Relaxed structures: F-43m CuBr(110) on Pnma LaRhO3(100)

2 cells of CuBr(110) on 1 of LaRhO3(100), with [001] along [001]; the film is strained by −0.9% and −2.0% in the plane and +1.8% along its normal. The learned potential PET-MAD placed the film on the substrate, for up to three pairs of terminations. DFT then relaxed up to 6 Å on each side of the interface, with the rest of the substrate held and the rest of the film rigid, and the same atoms of each slab alone.

The interface (24 Br, 24 Cu, 16 La, 48 O and 16 Rh atoms), relaxed in r2SCAN+rVV10:
128
Lattice="5.5137 0 0 0 7.8813 0 0 0 60.48" pbc="T T F"
O 4.577 0.152 7.402
O 4.574 3.784 7.403
La 5.465 5.908 8.043
O 2.372 1.965 8.214
Rh 2.915 0.082 8.452
Rh 2.913 3.846 8.453
O 3.226 5.907 8.495
La 5.485 1.969 8.556
O 1.098 4.309 9.488
O 1.102 7.502 9.491
O 3.773 0.321 10.221
O 3.771 3.627 10.224
La 2.617 5.912 10.88
O 0.523 1.97 10.971
Rh 0.001 0.001 11.196
Rh 0.002 3.937 11.197
O 4.974 5.91 11.352
La 2.795 1.972 11.615
O 1.662 4.318 12.388
O 1.657 7.504 12.393
O 4.436 0.39 12.951
O 4.436 3.55 12.951
La 0.083 5.911 13.749
O 2.22 1.97 13.966
Rh 2.757 0 14.096
Rh 2.757 3.941 14.096
O 3.294 5.911 14.227
La 5.431 1.97 14.444
O 1.078 4.331 15.242
O 1.078 7.491 15.242
O 3.834 0.39 15.811
O 3.834 3.55 15.811
La 2.674 5.911 16.61
O 0.537 1.97 16.826
Rh 0 0 16.957
Rh 0 3.941 16.957
O 4.977 5.911 17.087
La 2.84 1.97 17.304
O 1.679 4.331 18.103
O 1.679 7.491 18.103
O 4.436 0.39 18.671
O 4.436 3.55 18.671
La 0.083 5.911 19.47
O 2.22 1.97 19.686
Rh 2.757 0 19.817
Rh 2.757 3.941 19.817
O 3.294 5.911 19.948
La 5.431 1.97 20.164
O 1.078 4.331 20.963
O 1.078 7.491 20.963
O 3.834 0.39 21.532
O 3.834 3.55 21.532
La 2.674 5.911 22.33
O 0.537 1.97 22.547
Rh 0 0 22.678
Rh 0 3.941 22.678
O 4.977 5.911 22.808
La 2.84 1.97 23.025
O 1.679 4.331 23.823
O 1.679 7.491 23.823
O 4.431 0.387 24.382
O 4.431 3.552 24.381
La 0.051 5.911 25.215
O 2.227 1.97 25.401
Rh 2.757 0.021 25.53
Rh 2.758 3.918 25.531
O 3.244 5.91 25.619
La 5.417 1.97 25.895
O 1.057 4.261 26.617
O 1.056 7.56 26.617
O 3.855 0.411 27.255
O 3.859 3.527 27.255
La 2.751 5.909 27.984
O 5.091 5.909 28.117
O 0.581 1.969 28.259
Rh 0.108 3.988 28.374
Rh 0.102 7.832 28.373
La 2.829 1.969 28.747
O 1.847 4.148 29.355
O 1.837 7.668 29.357
Br 4.53 0.022 30.719
Br 4.56 3.896 30.732
Cu 2.116 4.681 31.109
Cu 2.013 7.092 31.098
Cu 0.376 0.107 32.661
Br 1.913 1.988 32.697
Cu 0.416 3.925 32.681
Br 1.966 5.924 33.123
Cu 3.113 1.968 34.714
Br 4.67 0.071 34.785
Br 4.67 3.872 34.785
Cu 4.224 5.91 35.975
Cu 0.487 0 36.818
Br 1.906 1.971 36.821
Cu 0.487 3.94 36.818
Br 1.906 5.912 36.821
Br 4.663 0.001 38.845
Cu 3.244 1.97 38.843
Br 4.663 3.942 38.845
Cu 3.244 5.911 38.843
Cu 0.487 0 40.867
Br 1.906 1.971 40.87
Cu 0.487 3.94 40.867
Br 1.906 5.912 40.87
Br 4.663 0.001 42.894
Cu 3.244 1.97 42.892
Br 4.663 3.942 42.894
Cu 3.244 5.911 42.892
Cu 0.487 0 44.916
Br 1.906 1.971 44.919
Cu 0.487 3.94 44.916
Br 1.906 5.912 44.919
Br 4.663 0.001 46.944
Cu 3.244 1.97 46.941
Br 4.663 3.942 46.944
Cu 3.244 5.911 46.941
Br 1.715 1.978 48.8
Br 1.715 5.919 48.8
Cu 0.362 0.004 49.242
Cu 0.362 3.945 49.242
Br 4.213 0.03 50.928
Br 4.213 3.97 50.928
Cu 2.584 2.004 51.04
Cu 2.584 5.945 51.04
Cu 0.962 0.018 51.838
Cu 0.962 3.958 51.838
Br 1.509 1.989 53.135
Br 1.509 5.929 53.135

The strained slab of F-43m CuBr(110) alone (24 Br and 24 Cu atoms), relaxed in r2SCAN+rVV10:
48
Lattice="5.5137 0 0 0 7.8813 0 0 0 35.84" pbc="T T F"
Br 4.256 0.009 6.662
Br 4.258 3.947 6.661
Cu 3.685 1.975 7.955
Cu 3.692 5.918 7.953
Cu 5.306 0.023 8.766
Cu 5.294 3.964 8.77
Br 1.432 1.993 8.88
Br 1.434 5.93 8.878
Cu 3.113 5.896 10.545
Cu 3.102 1.951 10.554
Br 4.449 3.93 11.011
Br 4.455 7.875 11.008
Br 1.894 1.96 12.864
Cu 0.475 3.929 12.862
Br 1.894 5.901 12.864
Cu 0.475 7.869 12.862
Cu 3.232 1.958 14.886
Br 4.651 3.93 14.889
Cu 3.232 5.899 14.886
Br 4.651 7.871 14.889
Br 1.894 1.96 16.914
Cu 0.475 3.929 16.911
Br 1.894 5.901 16.914
Cu 0.475 7.869 16.911
Cu 3.232 1.958 18.935
Br 4.651 3.93 18.938
Cu 3.232 5.899 18.935
Br 4.651 7.871 18.938
Br 1.894 1.96 20.963
Cu 0.475 3.929 20.96
Br 1.894 5.901 20.963
Cu 0.475 7.869 20.96
Cu 3.232 1.958 22.985
Br 4.651 3.93 22.987
Cu 3.232 5.899 22.985
Br 4.651 7.871 22.987
Br 1.702 1.967 24.844
Br 1.702 5.907 24.844
Cu 0.349 3.933 25.286
Cu 0.349 7.874 25.286
Br 4.2 0.018 26.972
Br 4.2 3.959 26.972
Cu 2.571 1.993 27.083
Cu 2.571 5.933 27.083
Cu 0.949 0.006 27.882
Cu 0.949 3.947 27.882
Br 1.497 1.977 29.179
Br 1.497 5.918 29.179

The interface (24 Br, 24 Cu, 16 La, 48 O and 16 Rh atoms), relaxed in r2SCAN+rVV10:
128
Lattice="5.5137 0 0 0 7.8813 0 0 0 60.48" pbc="T T F"
O 0.769 3.782 7.364
O 4.546 7.867 7.376
O 2.494 1.834 8.059
La 5.409 5.768 8.186
Rh 2.888 7.808 8.447
La 5.453 1.83 8.454
Rh 2.443 3.696 8.51
O 3.092 5.752 8.487
O 1.068 7.503 9.455
O 1.229 4.506 9.804
O 4.052 3.386 9.864
O 3.78 0.299 10.188
O 0.588 1.946 10.931
La 2.694 5.976 10.963
Rh 0.016 0.002 11.187
Rh 0.024 3.881 11.23
O 5.002 5.882 11.34
La 2.872 2.018 11.547
O 1.665 4.33 12.41
O 1.663 7.54 12.379
O 4.436 0.39 12.94
O 4.436 3.55 12.94
La 0.083 5.911 13.739
O 2.22 1.97 13.955
Rh 2.757 0 14.086
Rh 2.757 3.941 14.086
O 3.294 5.911 14.217
La 5.431 1.97 14.433
O 1.078 4.331 15.232
O 1.078 7.491 15.232
O 3.834 0.39 15.8
O 3.834 3.55 15.8
La 2.674 5.911 16.599
O 0.537 1.97 16.815
Rh 0 0 16.946
Rh 0 3.941 16.946
O 4.977 5.911 17.077
La 2.84 1.97 17.293
O 1.679 4.331 18.092
O 1.679 7.491 18.092
O 4.436 0.39 18.661
O 4.436 3.55 18.661
La 0.083 5.911 19.459
O 2.22 1.97 19.676
Rh 2.757 0 19.807
Rh 2.757 3.941 19.807
O 3.294 5.911 19.937
La 5.431 1.97 20.154
O 1.078 4.331 20.952
O 1.078 7.491 20.952
O 3.834 0.39 21.521
O 3.834 3.55 21.521
La 2.674 5.911 22.32
O 0.537 1.97 22.536
Rh 0 0 22.667
Rh 0 3.941 22.667
O 4.977 5.911 22.798
La 2.84 1.97 23.014
O 1.679 4.331 23.813
O 1.679 7.491 23.813
O 4.432 0.371 24.375
O 4.437 3.567 24.355
La 0.114 5.882 25.2
O 2.265 2 25.421
Rh 2.766 0.008 25.532
Rh 2.79 3.991 25.516
O 3.321 5.942 25.725
La 5.46 1.959 25.812
O 1.072 7.497 26.648
O 1.206 4.411 26.801
O 3.971 3.548 27.07
O 3.87 0.408 27.246
O 0.512 2.082 28.142
La 2.679 5.936 28.099
Rh 0.115 0.082 28.406
Rh 5.403 4.06 28.447
La 2.787 2.005 28.566
O 4.957 6.042 28.702
O 1.879 7.768 29.374
O 3.791 3.954 29.644
Br 4.827 0.661 30.66
Br 1.038 4.332 30.69
Cu 4.411 5.756 30.783
Cu 2.337 7.262 31.089
Cu 3.773 3.268 31.397
Br 3.238 6.228 32.953
Br 2.912 2.009 33.121
Cu 2.042 4.209 33.174
Br 0.464 0.235 34.784
Br 0.268 4.152 34.848
Cu 4.48 2.064 34.988
Cu 4.652 6.248 35.223
Cu 1.586 0.214 36.914
Br 3.005 2.186 36.917
Cu 1.586 4.155 36.914
Br 3.005 6.127 36.917
Br 0.249 0.216 38.941
Cu 4.343 2.185 38.938
Br 0.249 4.156 38.941
Cu 4.343 6.125 38.938
Cu 1.586 0.214 40.963
Br 3.005 2.186 40.966
Cu 1.586 4.155 40.963
Br 3.005 6.127 40.966
Br 0.249 0.216 42.99
Cu 4.343 2.185 42.987
Br 0.249 4.156 42.99
Cu 4.343 6.125 42.987
Cu 1.586 0.214 45.012
Br 3.005 2.186 45.015
Cu 1.586 4.155 45.012
Br 3.005 6.127 45.015
Br 0.249 0.216 47.039
Cu 4.343 2.185 47.037
Br 0.249 4.156 47.039
Cu 4.343 6.125 47.037
Br 2.814 2.193 48.896
Br 2.814 6.134 48.896
Cu 1.461 0.219 49.338
Cu 1.461 4.16 49.338
Br 5.312 0.244 51.024
Br 5.312 4.185 51.024
Cu 3.683 2.219 51.135
Cu 3.683 6.159 51.135
Cu 2.061 0.232 51.934
Cu 2.061 4.173 51.934
Br 2.608 2.204 53.231
Br 2.608 6.144 53.231
